Relaxed point defects in Cu3AsSe4 (I-42m)

Each is one defect in a periodic cell, named by the atoms that it adds and removes. Nearby atoms may have rearranged, and its site needn't be the most stable one. Unless it was free, the lattice is the bulk crystal's, which may come from another functional.

One Cu vacancy (As6Cu17Se24), relaxed in r2SCAN:
47
Lattice="2.7836 -8.3507 -5.5207 2.7836 8.3507 -5.5207 8.3507 -2.7836 5.5207" pbc="T T T"
Cu 5.529 -2.774 -8.329
Se 6.97 -1.398 -6.989
Se 4.162 1.405 -6.976
Se 4.169 -4.157 -6.948
Cu 8.354 -2.761 -5.553
As 5.575 -5.556 -5.49
Cu 2.789 -2.788 -5.523
As 5.566 -0.001 -5.542
Se 4.173 -6.957 -4.202
Se 12.525 -4.181 -4.191
Se 7.009 -4.123 -4.101
Se 4.15 -1.404 -4.093
Se 9.733 -1.394 -4.122
Se 6.973 1.41 -4.101
Se 4.157 4.152 -4.114
Cu 5.548 -8.309 -2.822
Cu 2.819 -5.586 -2.815
Cu 8.352 -5.559 -2.752
Cu 5.57 -2.778 -2.761
Cu 11.154 -2.816 -2.818
Cu 8.356 0.004 -2.764
Cu 5.561 2.785 -2.756
Cu 2.76 -0.045 -2.715
Se 6.91 -6.926 -1.438
Se 4.207 -4.22 -1.44
Se 9.777 -4.182 -1.429
Se 6.943 -1.37 -1.414
Se 4.185 1.374 -1.415
Se 9.753 1.374 -1.408
Se 6.949 4.185 -1.423
Se 9.744 -9.755 -1.324
Se 1.384 -1.393 -1.33
As 8.352 -8.337 -0.041
Cu 5.577 -5.553 0.013
As 2.784 -2.797 -0.039
As 8.352 -2.79 0.017
Cu 5.553 -0.004 0.01
Cu 11.131 -0.024 -0.005
As 8.336 2.77 0.042
Se 9.752 -6.935 1.42
Se 4.185 -1.396 1.421
Se 9.756 -1.384 1.449
Se 6.946 -4.19 1.459
Se 6.922 1.338 1.454
Cu 8.388 -5.559 2.806
Cu 5.582 -2.743 2.801
Cu 8.316 -0.031 2.815
